Relaxed structures: Cmcm Ca3VN3(100) on Pmc21 ScAlN2(010) [wurtzite (10-10)]

1 cell of Ca3VN3(100) on 3 of ScAlN2(010), with [001] along [001]; the film is strained by −2.2% and −3.4% in the plane and +2.3% along its normal. The learned potential PET-MAD placed the film on the substrate, for up to three pairs of terminations. DFT then relaxed up to 6 Å on each side of the interface, with the rest of the substrate held and the rest of the film rigid, and the same atoms of each slab alone.

The interface (24 Al, 36 Ca, 84 N, 24 Sc and 12 V atoms), relaxed in r2SCAN+rVV10:
180
Lattice="0 4.9339 0 -9.9652 0 0 0 0 64" pbc="T T F"
N -6.65 2.862 7.805
N -3.328 2.862 7.805
N -0.006 2.862 7.805
Sc -6.649 4.903 7.78
Sc -3.328 4.903 7.78
Sc -0.006 4.903 7.78
Al -8.311 2.433 8.642
Al -4.989 2.433 8.642
Al -1.668 2.433 8.642
N -8.311 0.511 8.787
N -4.989 0.511 8.787
N -1.667 0.511 8.787
N -8.31 2.97 10.456
N -4.988 2.97 10.456
N -1.666 2.97 10.456
Al -8.309 4.844 10.576
Al -4.988 4.844 10.576
Al -1.666 4.844 10.576
N -6.648 0.309 11.481
N -3.326 0.309 11.481
N -0.005 0.309 11.481
Sc -6.647 2.473 11.528
Sc -3.325 2.473 11.528
Sc -0.004 2.473 11.528
Sc -6.644 0.003 13.598
Sc -3.322 0.003 13.598
Sc 0 0.003 13.598
N -6.644 2.775 13.645
N -3.322 2.775 13.645
N 0 2.775 13.645
Al -8.304 2.375 14.573
Al -4.983 2.375 14.573
Al -1.661 2.375 14.573
N -8.304 0.497 14.691
N -4.983 0.497 14.691
N -1.661 0.497 14.691
N -8.304 2.964 16.344
N -4.983 2.964 16.344
N -1.661 2.964 16.344
Al -8.304 4.842 16.463
Al -4.983 4.842 16.463
Al -1.661 4.842 16.463
N -6.644 0.308 17.39
N -3.322 0.308 17.39
N 0 0.308 17.39
Sc -6.644 2.47 17.438
Sc -3.322 2.47 17.438
Sc 0 2.47 17.438
Sc -6.644 0.003 19.513
Sc -3.322 0.003 19.513
Sc 0 0.003 19.513
N -6.644 2.775 19.561
N -3.322 2.775 19.561
N 0 2.775 19.561
Al -8.304 2.375 20.488
Al -4.983 2.375 20.488
Al -1.661 2.375 20.488
N -8.304 0.497 20.607
N -4.983 0.497 20.607
N -1.661 0.497 20.607
N -8.304 2.964 22.259
N -4.983 2.964 22.259
N -1.661 2.964 22.259
Al -8.304 4.842 22.378
Al -4.983 4.842 22.378
Al -1.661 4.842 22.378
N -6.644 0.308 23.305
N -3.322 0.308 23.305
N 0 0.308 23.305
Sc -6.644 2.47 23.353
Sc -3.322 2.47 23.353
Sc 0 2.47 23.353
Sc -6.637 4.93 25.397
Sc -3.324 4.932 25.42
Sc -0.037 4.932 25.413
N -6.651 2.781 25.464
N -3.325 2.776 25.474
N -0.02 2.78 25.483
N -8.317 0.503 26.445
Al -8.307 2.383 26.393
Al -4.987 2.373 26.415
Al -1.684 2.373 26.448
N -4.987 0.49 26.488
N -1.68 0.486 26.532
N -8.302 2.942 28.192
N -5.003 2.943 28.175
N -1.664 2.938 28.237
Al -8.287 4.826 28.153
Al -4.979 4.827 28.243
Al -1.709 4.832 28.305
N -6.651 0.275 29.213
N -0.033 0.289 29.247
N -3.354 0.325 29.314
Sc -9.944 2.426 29.285
Sc -3.4 2.568 29.421
Sc -6.623 2.439 29.455
Ca -8.357 4.649 30.804
Ca -5.159 0.251 31.138
N -4.917 2.684 31.08
N -8.085 2.378 31.332
Ca -1.759 0.386 31.362
N -2.077 2.853 31.709
V -3.767 2.919 32.4
V -7.962 1.234 32.834
N -9.543 0.407 32.852
Ca -0.053 3.039 32.937
N -4.338 3.284 34.115
N -6.99 1.006 34.341
Ca -4.5 0.806 34.502
Ca -6.954 3.449 34.476
Ca -9.786 0.76 35.205
Ca -2.136 3.291 35.186
N -2.151 0.816 35.422
N -9.699 3.235 35.416
Ca -6.982 0.843 37.047
V -2.837 0.842 37.045
N -4.631 0.855 37.045
V -8.93 3.325 37.046
N -7.134 3.301 37.045
Ca -4.781 3.318 37.045
N -2.15 0.842 38.722
N -9.609 3.317 38.725
Ca -9.696 0.857 38.924
Ca -2.064 3.305 38.923
Ca -4.713 0.859 39.514
Ca -7.048 3.307 39.513
N -7.132 0.839 39.715
N -4.63 3.321 39.714
V -7.819 0.842 41.392
Ca -1.999 0.843 41.393
N -9.613 0.855 41.392
Ca -9.763 3.318 41.391
V -3.947 3.325 41.392
N -2.152 3.301 41.392
N -7.132 0.842 43.068
N -4.627 3.317 43.072
Ca -4.713 0.857 43.27
Ca -7.046 3.305 43.27
Ca -9.696 0.859 43.861
Ca -2.065 3.307 43.859
N -2.15 0.839 44.062
N -9.613 3.321 44.061
Ca -6.982 0.843 45.74
V -2.837 0.842 45.738
N -4.631 0.855 45.738
V -8.93 3.325 45.739
N -7.134 3.301 45.738
Ca -4.781 3.318 45.737
N -2.15 0.842 47.414
N -9.609 3.317 47.418
Ca -9.696 0.857 47.617
Ca -2.064 3.305 47.616
Ca -4.713 0.859 48.207
Ca -7.048 3.307 48.206
N -7.132 0.839 48.408
N -4.63 3.321 48.407
V -7.819 0.842 50.084
Ca -1.999 0.843 50.086
N -9.613 0.855 50.085
Ca -9.763 3.318 50.084
V -3.947 3.325 50.085
N -2.152 3.301 50.085
N -7.129 0.842 51.748
N -4.641 3.317 51.747
Ca -4.696 0.851 51.912
Ca -7.07 3.312 51.915
Ca -9.711 0.848 52.53
Ca -2.053 3.312 52.526
N -2.166 0.843 52.718
N -9.601 3.314 52.728
Ca -6.928 0.844 54.301
N -4.649 0.843 54.296
N -7.114 3.307 54.303
Ca -4.836 3.313 54.297
V -2.874 0.843 54.391
V -8.889 3.311 54.398
N -2.044 0.83 55.967
N -9.723 3.295 55.971
Ca -9.803 0.837 56.29
Ca -1.962 3.303 56.277

The strained slab of Cmcm Ca3VN3(100) alone (36 Ca, 36 N and 12 V atoms), relaxed in r2SCAN+rVV10:
84
Lattice="0 4.9339 0 -9.9652 0 0 0 0 40.32" pbc="T T F"
Ca -4.83 0.817 7.428
Ca -6.974 3.284 7.429
N -7.054 0.814 7.706
N -4.75 3.282 7.704
V -7.88 0.82 9.3
V -3.921 3.287 9.297
N -9.652 0.821 9.394
Ca -1.97 0.82 9.437
Ca -9.829 3.288 9.444
N -2.149 3.286 9.39
N -7.176 0.818 10.976
N -4.624 3.288 10.974
Ca -4.745 0.822 11.165
Ca -7.053 3.285 11.166
Ca -9.686 0.825 11.804
Ca -2.118 3.286 11.801
N -2.16 0.819 11.976
N -9.645 3.291 11.978
Ca -6.999 0.816 13.642
N -4.648 0.828 13.64
V -2.854 0.815 13.64
V -8.947 3.297 13.64
N -7.152 3.274 13.64
Ca -4.798 3.29 13.639
N -2.167 0.814 15.316
N -9.627 3.289 15.32
Ca -9.713 0.83 15.519
Ca -2.081 3.278 15.518
Ca -4.731 0.831 16.109
Ca -7.065 3.279 16.108
N -7.15 0.812 16.31
N -4.648 3.293 16.309
N -9.631 0.828 17.987
V -7.837 0.815 17.986
Ca -2.017 0.816 17.988
Ca -9.781 3.29 17.986
V -3.964 3.297 17.987
N -2.169 3.274 17.986
N -7.15 0.814 19.663
N -4.644 3.289 19.666
Ca -4.731 0.83 19.865
Ca -7.064 3.278 19.864
Ca -9.713 0.831 20.456
Ca -2.083 3.279 20.454
N -2.167 0.812 20.656
N -9.63 3.293 20.655
Ca -6.999 0.816 22.334
N -4.648 0.828 22.333
V -2.854 0.815 22.333
V -8.947 3.297 22.333
N -7.152 3.274 22.333
Ca -4.798 3.29 22.332
N -2.167 0.814 24.009
N -9.627 3.289 24.013
Ca -9.713 0.83 24.211
Ca -2.081 3.278 24.211
Ca -4.731 0.831 24.802
Ca -7.065 3.279 24.8
N -7.15 0.812 25.003
N -4.648 3.293 25.002
N -9.631 0.828 26.679
V -7.837 0.815 26.679
Ca -2.017 0.816 26.681
Ca -9.781 3.29 26.679
V -3.964 3.297 26.68
N -2.169 3.274 26.679
N -7.146 0.815 28.343
N -4.659 3.29 28.341
Ca -4.714 0.823 28.507
Ca -7.087 3.284 28.51
Ca -9.728 0.82 29.125
Ca -2.07 3.284 29.12
N -2.183 0.816 29.312
N -9.618 3.287 29.322
Ca -6.946 0.817 30.896
N -4.667 0.816 30.891
N -7.132 3.279 30.898
Ca -4.854 3.286 30.891
V -2.892 0.816 30.986
V -8.907 3.284 30.993
N -2.061 0.802 32.562
N -9.74 3.268 32.566
Ca -9.821 0.809 32.885
Ca -1.98 3.276 32.872
